Relaxed structures: Fm-3m ScS(100) on P63mc CdS(10-10)

11 cells of ScS(100) on 5 of CdS(10-10), with [01-3] along [1-21-3]; the film is strained by −2.0% and −3.9% in the plane and +0.9% along its normal. The learned potential PET-MAD placed the film on the substrate, for up to three pairs of terminations. DFT then relaxed up to 6 Å on each side of the interface, with the rest of the substrate held and the rest of the film rigid, and the same atoms of each slab alone.

The interface (60 Cd, 115 S and 55 Sc atoms), relaxed in r2SCAN+rVV10:
230
Lattice="4.1492 6.7608 0 -16.597 6.7608 0 0 0 46.08" pbc="T T F"
S -6.224 4.019 6.776
S -2.075 4.019 6.776
S 2.075 4.019 6.776
S -10.373 10.78 6.776
S -6.224 10.78 6.776
Cd -14.519 6.305 7.528
Cd -10.37 6.305 7.528
Cd -6.221 6.305 7.528
Cd -2.071 6.305 7.528
Cd 2.078 6.305 7.528
Cd -4.149 3.365 8.016
Cd 0 3.365 8.016
Cd -12.447 10.125 8.016
Cd -8.298 10.125 8.016
Cd -4.149 10.125 8.016
S 0.002 0.775 8.165
S -12.446 7.536 8.165
S -8.297 7.536 8.165
S -4.147 7.536 8.165
S 0.002 7.536 8.165
S -8.298 4.176 10.481
S -4.149 4.176 10.481
S 0 4.176 10.481
S -12.448 10.937 10.481
S -8.298 10.937 10.481
Cd -12.448 6.713 10.584
Cd -8.298 6.713 10.584
Cd -4.149 6.713 10.584
Cd 0 6.713 10.584
Cd -12.448 13.474 10.584
Cd -6.224 3.383 11.708
Cd -2.075 3.383 11.708
Cd 2.075 3.383 11.708
S -14.522 7.603 11.708
S -10.373 7.603 11.708
S -6.224 7.603 11.708
S -2.075 7.603 11.708
S 2.075 7.603 11.708
Cd -10.373 10.144 11.708
Cd -6.224 10.144 11.708
S -6.224 4.223 14.103
S -2.075 4.223 14.103
S 2.075 4.223 14.103
Cd -14.522 6.763 14.103
Cd -10.373 6.764 14.103
Cd -6.224 6.764 14.103
Cd -2.075 6.763 14.103
Cd 2.075 6.763 14.103
S -10.373 10.983 14.103
S -6.224 10.983 14.103
S 0 0.842 15.301
Cd -8.299 3.383 15.301
Cd -4.149 3.383 15.301
Cd 0 3.383 15.301
S -12.448 7.603 15.301
S -8.299 7.603 15.301
S -4.149 7.603 15.301
S 0 7.603 15.301
Cd -12.448 10.144 15.301
Cd -8.299 10.144 15.301
Cd 0 0.003 17.697
S -8.299 4.223 17.697
S -4.149 4.223 17.697
S 0 4.223 17.697
Cd -12.448 6.763 17.697
Cd -8.299 6.764 17.697
Cd -4.149 6.764 17.697
Cd 0 6.763 17.697
S -12.448 10.983 17.697
S -8.299 10.983 17.697
Cd -6.224 3.383 18.895
Cd -2.075 3.383 18.895
Cd 2.075 3.383 18.895
S -14.522 7.603 18.895
S -10.373 7.603 18.895
S -6.224 7.603 18.895
S -2.075 7.603 18.895
S 2.075 7.603 18.895
Cd -10.373 10.144 18.895
Cd -6.224 10.144 18.895
S -6.224 4.223 21.29
S -2.075 4.223 21.29
S 2.075 4.223 21.29
Cd -14.522 6.763 21.29
Cd -10.373 6.764 21.29
Cd -6.224 6.764 21.29
Cd -2.075 6.763 21.29
Cd 2.075 6.763 21.29
S -10.373 10.983 21.29
S -6.224 10.983 21.29
S -8.303 7.646 22.436
Cd -12.443 10.091 22.422
S 0.007 0.819 22.47
Cd -8.286 3.41 22.474
Cd -4.14 3.381 22.477
Cd -0.013 3.374 22.515
S -12.45 7.556 22.497
S -4.158 7.653 22.459
Cd -8.307 10.193 22.481
S 0.006 7.586 22.556
S -4.232 4.479 24.738
Cd -8.163 6.74 24.773
S -12.127 10.804 24.827
Cd -12.252 13.429 24.823
S -0.328 4.023 24.933
S -8.11 4.208 24.927
Cd -0.03 6.574 24.917
Cd -12.603 6.899 24.948
Cd -4.33 6.991 24.911
S -8.445 11.076 24.889
Cd 2.082 3.727 25.671
Cd -6.224 10.407 25.728
Cd -5.952 3.085 25.751
Cd -10.213 9.561 25.833
S -14.6 7.916 26.045
Cd -2.473 2.86 26.051
S 2.233 6.373 26.1
S -10.319 7.083 26.05
S -2.121 7.437 26.078
S -6.392 7.93 26.064
S -6.444 11.071 28.485
S -5.679 3.149 28.594
S 2.229 3.709 28.622
S -2.674 4.952 28.637
S -7.569 6.126 28.633
S -9.434 9.279 28.563
S -11.345 12.283 28.564
S -0.756 1.89 28.663
Sc 2.782 6.207 28.65
Sc -10.015 6.797 28.718
S 0.33 6.797 28.718
S -12.459 7.412 28.701
Sc -2.097 7.4 28.718
Sc -14.913 7.972 28.686
S -4.515 8.032 28.721
Sc -6.967 8.55 28.727
Sc -3.217 2.485 28.841
Sc -8.137 3.713 28.914
Sc -0.227 4.346 28.895
Sc -5.106 5.605 28.927
Sc -11.921 9.861 28.919
Sc -8.889 11.742 28.897
Sc -10.587 4.339 31.222
Sc -9.451 9.247 31.241
Sc -11.327 12.323 31.246
Sc -0.776 1.875 31.285
Sc -5.684 3.115 31.283
Sc 2.235 3.716 31.284
Sc -2.658 4.955 31.284
Sc -7.568 6.178 31.269
S 2.814 6.174 31.319
S -10.014 6.791 31.338
Sc 0.359 6.787 31.314
Sc -12.462 7.403 31.298
S -14.92 8.017 31.337
Sc -4.554 8.02 31.311
S -7.002 8.638 31.337
S -3.228 2.491 31.382
S -8.139 3.722 31.399
S -0.211 4.332 31.394
S -5.113 5.565 31.411
S -2.094 7.415 31.354
S -11.903 9.867 31.398
S -8.883 11.705 31.389
S -0.772 1.876 33.966
Sc -3.224 2.49 33.966
S -5.676 3.105 33.966
Sc -8.128 3.719 33.966
S 2.246 3.719 33.966
S -10.58 4.334 33.966
Sc -0.206 4.334 33.966
S -2.658 4.949 33.966
Sc -5.11 5.563 33.966
S -7.562 6.178 33.966
Sc 2.811 6.178 33.966
Sc -10.014 6.793 33.966
S 0.359 6.793 33.966
S -12.466 7.407 33.966
Sc -2.092 7.407 33.966
Sc -14.917 8.022 33.966
S -4.544 8.022 33.966
Sc -6.996 8.636 33.966
S -9.448 9.251 33.966
Sc -11.9 9.866 33.966
Sc -8.882 11.709 33.966
S -11.334 12.324 33.966
S -3.225 2.483 36.516
S -8.129 3.712 36.516
S -0.208 4.327 36.516
S -5.111 5.556 36.516
S 2.81 6.171 36.516
S -10.015 6.785 36.516
S -2.094 7.4 36.516
S -14.919 8.014 36.516
S -6.997 8.629 36.516
S -11.901 9.858 36.516
S -8.883 11.702 36.516
Sc -0.772 1.868 36.634
Sc -5.676 3.098 36.634
Sc 2.246 3.712 36.634
Sc -10.579 4.327 36.634
Sc -2.658 4.941 36.634
Sc -7.562 6.171 36.634
Sc 0.36 6.785 36.634
Sc -12.465 7.4 36.634
Sc -4.544 8.014 36.634
Sc -9.448 9.244 36.634
Sc -11.334 12.317 36.634
Sc -3.225 2.485 38.985
Sc -8.128 3.714 38.985
Sc -0.207 4.328 38.985
Sc -5.111 5.558 38.985
Sc 2.811 6.172 38.985
Sc -10.014 6.787 38.985
Sc -2.093 7.402 38.985
Sc -14.918 8.016 38.985
Sc -6.997 8.631 38.985
Sc -11.9 9.86 38.985
Sc -8.883 11.704 38.985
S -0.773 1.869 39.352
S -5.677 3.099 39.352
S 2.244 3.713 39.352
S -10.58 4.328 39.352
S -2.659 4.942 39.352
S -7.563 6.172 39.352
S 0.359 6.786 39.352
S -12.466 7.401 39.352
S -4.545 8.015 39.352
S -9.449 9.245 39.352
S -11.335 12.318 39.352

The strained slab of Fm-3m ScS(100) alone (55 S and 55 Sc atoms), relaxed in r2SCAN+rVV10:
110
Lattice="4.1492 6.7608 0 -16.597 6.7608 0 0 0 24" pbc="T T F"
S -0.776 1.905 6.557
S -5.679 3.134 6.557
S 2.242 3.749 6.557
S -10.583 4.363 6.557
S -2.662 4.978 6.557
S -7.565 6.207 6.557
S 0.356 6.822 6.557
S -12.469 7.436 6.557
S -4.548 8.051 6.557
S -9.451 9.28 6.557
S -11.337 12.353 6.557
Sc -3.227 2.519 6.962
Sc -8.131 3.748 6.962
Sc -0.21 4.363 6.962
Sc -5.113 5.592 6.962
Sc 2.808 6.207 6.962
Sc -10.017 6.822 6.962
Sc -2.096 7.436 6.962
Sc -14.921 8.051 6.962
Sc -6.999 8.665 6.962
Sc -11.903 9.895 6.962
Sc -8.886 11.738 6.962
Sc -0.775 1.905 9.262
Sc -5.679 3.134 9.262
Sc 2.242 3.749 9.262
Sc -10.583 4.364 9.262
Sc -2.661 4.978 9.262
Sc -7.565 6.207 9.262
Sc 0.356 6.822 9.262
Sc -12.469 7.437 9.262
Sc -4.547 8.051 9.262
Sc -9.451 9.28 9.262
Sc -11.337 12.354 9.262
S -3.227 2.52 9.445
S -8.131 3.749 9.445
S -0.209 4.364 9.445
S -5.113 5.593 9.445
S 2.808 6.207 9.445
S -10.017 6.822 9.445
S -2.095 7.437 9.445
S -14.92 8.051 9.445
S -6.999 8.666 9.445
S -11.903 9.895 9.445
S -8.885 11.739 9.445
S -0.776 1.908 12.004
Sc -3.228 2.523 12.004
S -5.679 3.137 12.004
Sc -8.131 3.752 12.004
S 2.242 3.752 12.004
S -10.583 4.367 12.004
Sc -0.21 4.367 12.004
S -2.662 4.981 12.004
Sc -5.114 5.596 12.004
S -7.565 6.21 12.004
Sc 2.808 6.21 12.004
Sc -10.017 6.825 12.004
S 0.356 6.825 12.004
S -12.469 7.44 12.004
Sc -2.096 7.44 12.004
Sc -14.921 8.054 12.004
S -4.548 8.054 12.004
Sc -7 8.669 12.004
S -9.451 9.283 12.004
Sc -11.903 9.898 12.004
Sc -8.886 11.742 12.004
S -11.337 12.357 12.004
S -3.229 2.515 14.555
S -8.133 3.745 14.555
S -0.211 4.359 14.555
S -5.115 5.589 14.555
S 2.807 6.203 14.555
S -10.019 6.818 14.555
S -2.097 7.432 14.555
S -14.922 8.047 14.555
S -7.001 8.662 14.555
S -11.905 9.891 14.555
S -8.887 11.735 14.555
Sc -0.776 1.901 14.673
Sc -5.679 3.13 14.673
Sc 2.242 3.745 14.673
Sc -10.583 4.359 14.673
Sc -2.662 4.974 14.673
Sc -7.565 6.203 14.673
Sc 0.356 6.818 14.673
Sc -12.469 7.432 14.673
Sc -4.548 8.047 14.673
Sc -9.451 9.276 14.673
Sc -11.337 12.349 14.673
Sc -3.228 2.517 17.023
Sc -8.132 3.746 17.023
Sc -0.21 4.361 17.023
Sc -5.114 5.59 17.023
Sc 2.807 6.205 17.023
Sc -10.018 6.819 17.023
Sc -2.096 7.434 17.023
Sc -14.921 8.049 17.023
Sc -7 8.663 17.023
Sc -11.904 9.892 17.023
Sc -8.886 11.736 17.023
S -0.777 1.902 17.391
S -5.68 3.131 17.391
S 2.241 3.746 17.391
S -10.584 4.36 17.391
S -2.663 4.975 17.391
S -7.566 6.204 17.391
S 0.355 6.819 17.391
S -12.47 7.433 17.391
S -4.549 8.048 17.391
S -9.452 9.277 17.391
S -11.338 12.35 17.391
